Relaxed structures: CaSb

Films of CaSb were cut with (10-10) or (11-20) faces. Each has the bulk's composition, and bare surfaces. The in-plane lattice was held at the bulk's, and all atoms relaxed.

CaSb (P63/mmc), relaxed in GAM (VASP):
{"group": "P6_3/mmc", "cell": {"a": 4.848, "c": 6.752}, "sites": [["Ca", "2c", "1/3", "2/3", 0.25], ["Sb", "2a", 0, 0, 0]]}

CaSb (P63/mmc), relaxed in r2SCAN+SOC (our DFT code):
{"group": "P6_3/mmc", "cell": {"a": 4.789, "c": 6.569}, "sites": [["Ca", "2c", "1/3", "2/3", 0.25], ["Sb", "2a", 0, 0, 0]]}

CaSb (P63/mmc), relaxed in HSEsol+SOC (our DFT code):
{"group": "P6_3/mmc", "cell": {"a": 4.778, "c": 6.396}, "sites": [["Ca", "2c", "1/3", "2/3", 0.25], ["Sb", "2a", 0, 0, 0]]}

The (10-10) surface of CaSb (P63/mmc), 12.3 Å film, relaxed in GAM (VASP) (doubtful: the k-mesh, or the interpolation on it, may be too coarse):
12
Lattice="4.8482 0 0 0 6.7527 0 0 0 23.9379" pbc="T T F"
Ca 0 1.688 6.952
Sb 2.424 3.595 7.657
Sb 2.424 6.534 7.657
Ca 0 5.065 9.253
Ca 2.424 1.688 10.564
Sb 0 0 11.969
Sb 0 3.376 11.969
Ca 2.424 5.065 13.374
Ca 0 1.688 14.685
Sb 2.424 0.218 16.281
Sb 2.424 3.158 16.281
Ca 0 5.065 16.986

The (10-10) surface of CaSb (P63/mmc), 12.3 Å film, relaxed in r2SCAN+SOC (our DFT code) (doubtful: the k-mesh, or the interpolation on it, may be too coarse):
12
Lattice="4.7887 0 0 0 6.569 0 0 0 23.9379" pbc="T T F"
Ca 0 1.642 6.917
Sb 2.394 3.486 7.716
Sb 2.394 6.367 7.716
Ca 0 4.927 9.293
Ca 2.394 1.642 10.566
Sb 0 0 11.969
Sb 0 3.285 11.969
Ca 2.394 4.927 13.372
Ca 0 1.642 14.645
Sb 2.394 0.202 16.222
Sb 2.394 3.083 16.222
Ca 0 4.927 17.021

The (10-10) surface of CaSb (P63/mmc), 12.3 Å film, relaxed in HSE06 (our DFT code) (doubtful: the cells may differ in a second way, such as a distortion that only some of them made, so their differences needn't come from the stated change):
12
Lattice="4.8295 0 0 0 6.4538 0 0 0 23.9379" pbc="T T F"
Ca 0 1.613 6.879
Sb 2.415 3.403 7.701
Sb 2.415 6.277 7.701
Ca 0 4.84 9.259
Ca 2.415 1.613 10.562
Sb 0 0 11.969
Sb 0 3.227 11.969
Ca 2.415 4.84 13.376
Ca 0 1.613 14.679
Sb 2.415 0.176 16.237
Sb 2.415 3.051 16.237
Ca 0 4.84 17.059

The (10-10) surface of CaSb (P63/mmc), 12.3 Å film, relaxed in HSEsol+SOC (our DFT code) (doubtful: the cells may differ in a second way, such as a distortion that only some of them made, so their differences needn't come from the stated change):
12
Lattice="4.7775 0 0 0 6.3963 0 0 0 23.9379" pbc="T T F"
Ca 0 1.599 6.915
Sb 2.389 3.369 7.749
Sb 2.389 6.225 7.749
Ca 0 4.797 9.286
Ca 2.389 1.599 10.577
Sb 0 0 11.969
Sb 0 3.198 11.969
Ca 2.389 4.797 13.361
Ca 0 1.599 14.651
Sb 2.389 0.171 16.188
Sb 2.389 3.027 16.188
Ca 0 4.797 17.023

The (11-20) surface of CaSb (P63/mmc), 14.2 Å film, relaxed in r2SCAN (our DFT code) (doubtful: the k-mesh, or the interpolation on it, may be too coarse):
24
Lattice="6.5647 0 0 0 8.2982 0 0 0 24.8406" pbc="T T F"
Sb 0 4.149 6.194
Sb 3.282 4.149 6.194
Ca 4.924 1.669 6.632
Ca 1.641 6.629 6.632
Sb 0 0 8.75
Sb 3.282 0 8.75
Ca 1.641 2.88 8.687
Ca 4.924 5.419 8.687
Ca 4.924 1.38 11.205
Sb 0 4.149 11.209
Sb 3.282 4.149 11.209
Ca 1.641 6.918 11.205
Sb 0 0 13.631
Sb 3.282 0 13.631
Ca 1.641 2.769 13.636
Ca 4.924 5.529 13.636
Sb 0 4.149 16.091
Sb 3.282 4.149 16.091
Ca 4.924 1.269 16.153
Ca 1.641 7.029 16.153
Ca 1.641 2.48 18.208
Ca 4.924 5.818 18.208
Sb 0 0 18.647
Sb 3.282 0 18.647

The (11-20) surface of CaSb (P63/mmc), 14.2 Å film, relaxed in PBEsol (VASP) (doubtful: the k-mesh, or the interpolation on it, may be too coarse):
24
Lattice="6.4914 0 0 0 8.212 0 0 0 24.8406" pbc="T T F"
Sb 0 4.106 6.226
Sb 3.246 4.106 6.226
Ca 4.869 1.641 6.683
Ca 1.623 6.571 6.683
Ca 1.623 2.855 8.713
Ca 4.869 5.357 8.713
Sb 0 0 8.794
Sb 3.246 0 8.794
Ca 4.869 1.364 11.222
Sb 0 4.106 11.212
Sb 3.246 4.106 11.212
Ca 1.623 6.848 11.222
Sb 0 0 13.629
Sb 3.246 0 13.629
Ca 1.623 2.742 13.619
Ca 4.869 5.47 13.619
Sb 0 4.106 16.046
Sb 3.246 4.106 16.046
Ca 4.869 1.251 16.128
Ca 1.623 6.961 16.128
Ca 1.623 2.465 18.157
Ca 4.869 5.747 18.157
Sb 0 0 18.614
Sb 3.246 0 18.614

The (11-20) surface of CaSb (P63/mmc), 14.2 Å film, relaxed in LDA (our DFT code) (doubtful: the k-mesh, or the interpolation on it, may be too coarse):
24
Lattice="6.4169 0 0 0 8.0861 0 0 0 24.8406" pbc="T T F"
Sb 0 4.043 6.34
Sb 3.208 4.043 6.34
Ca 4.813 1.601 6.752
Ca 1.604 6.486 6.752
Sb 0 0 8.849
Sb 3.208 0 8.849
Ca 1.604 2.803 8.782
Ca 4.813 5.283 8.782
Ca 4.813 1.343 11.236
Sb 0 4.043 11.236
Sb 3.208 4.043 11.236
Ca 1.604 6.743 11.236
Sb 0 0 13.604
Sb 3.208 0 13.604
Ca 1.604 2.7 13.604
Ca 4.813 5.386 13.604
Sb 0 4.043 15.992
Sb 3.208 4.043 15.992
Ca 4.813 1.24 16.059
Ca 1.604 6.846 16.059
Ca 1.604 2.442 18.088
Ca 4.813 5.644 18.088
Sb 0 0 18.501
Sb 3.208 0 18.501

The (11-20) surface of CaSb (P63/mmc), 14.2 Å film, relaxed in GAM (VASP) (doubtful: the k-mesh, or the interpolation on it, may be too coarse):
24
Lattice="6.7527 0 0 0 8.3973 0 0 0 24.8406" pbc="T T F"
Sb 0 4.199 6.075
Sb 3.376 4.199 6.075
Ca 5.065 1.72 6.601
Ca 1.688 6.678 6.601
Ca 1.688 2.936 8.607
Ca 5.065 5.461 8.607
Sb 0 0 8.7
Sb 3.376 0 8.7
Ca 5.065 1.398 11.192
Sb 0 4.199 11.182
Sb 3.376 4.199 11.182
Ca 1.688 6.999 11.192
Ca 1.688 2.801 13.648
Ca 5.065 5.597 13.648
Sb 0 0 13.659
Sb 3.376 0 13.659
Sb 0 4.199 16.141
Sb 3.376 4.199 16.141
Ca 5.065 1.262 16.234
Ca 1.688 7.135 16.234
Ca 1.688 2.479 18.24
Ca 5.065 5.918 18.24
Sb 0 0 18.765
Sb 3.376 0 18.765

The (11-20) surface of CaSb (P63/mmc), 14.2 Å film, relaxed in r2SCAN+SOC (our DFT code) (doubtful: the k-mesh, or the interpolation on it, may be too coarse):
24
Lattice="6.569 0 0 0 8.2942 0 0 0 24.8406" pbc="T T F"
Sb 0 4.147 6.201
Sb 3.285 4.147 6.201
Ca 4.927 1.669 6.638
Ca 1.642 6.626 6.638
Ca 1.642 2.877 8.692
Ca 4.927 5.417 8.692
Sb 0 0 8.753
Sb 3.285 0 8.753
Ca 4.927 1.379 11.206
Sb 0 4.147 11.21
Sb 3.285 4.147 11.21
Ca 1.642 6.915 11.206
Sb 0 0 13.63
Sb 3.285 0 13.63
Ca 1.642 2.768 13.635
Ca 4.927 5.527 13.635
Ca 4.927 1.27 16.149
Sb 0 4.147 16.088
Sb 3.285 4.147 16.088
Ca 1.642 7.024 16.149
Ca 1.642 2.478 18.203
Ca 4.927 5.816 18.203
Sb 0 0 18.64
Sb 3.285 0 18.64

The (11-20) surface of CaSb (P63/mmc), 14.2 Å film, relaxed in HSE06 (our DFT code):
24
Lattice="6.4538 0 0 0 8.3649 0 0 0 24.8406" pbc="T T F"
Sb 0 4.182 6.291
Sb 3.227 4.182 6.291
Ca 4.84 1.659 6.758
Ca 1.613 6.706 6.758
Sb 0 0 8.819
Sb 3.227 0 8.819
Ca 1.613 2.808 8.818
Ca 4.84 5.557 8.818
Ca 4.84 1.415 11.247
Sb 0 4.182 11.208
Sb 3.227 4.182 11.208
Ca 1.613 6.95 11.247
Sb 0 0 13.632
Sb 3.227 0 13.632
Ca 1.613 2.767 13.594
Ca 4.84 5.598 13.594
Ca 4.84 1.374 16.022
Sb 0 4.182 16.022
Sb 3.227 4.182 16.022
Ca 1.613 6.991 16.022
Ca 1.613 2.524 18.083
Ca 4.84 5.841 18.083
Sb 0 0 18.55
Sb 3.227 0 18.55

The (11-20) surface of CaSb (P63/mmc), 14.2 Å film, relaxed in HSEsol+SOC (our DFT code):
24
Lattice="6.3963 0 0 0 8.2749 0 0 0 24.8406" pbc="T T F"
Sb 0 4.137 6.356
Sb 3.198 4.137 6.356
Ca 4.797 1.628 6.802
Ca 1.599 6.647 6.802
Sb 0 0 8.858
Sb 3.198 0 8.858
Ca 1.599 2.778 8.859
Ca 4.797 5.497 8.859
Sb 0 4.137 11.224
Sb 3.198 4.137 11.224
Ca 4.797 1.401 11.258
Ca 1.599 6.874 11.258
Sb 0 0 13.617
Sb 3.198 0 13.617
Ca 1.599 2.737 13.583
Ca 4.797 5.538 13.583
Ca 4.797 1.359 15.981
Sb 0 4.137 15.982
Sb 3.198 4.137 15.982
Ca 1.599 6.916 15.981
Ca 1.599 2.509 18.039
Ca 4.797 5.765 18.039
Sb 0 0 18.484
Sb 3.198 0 18.484
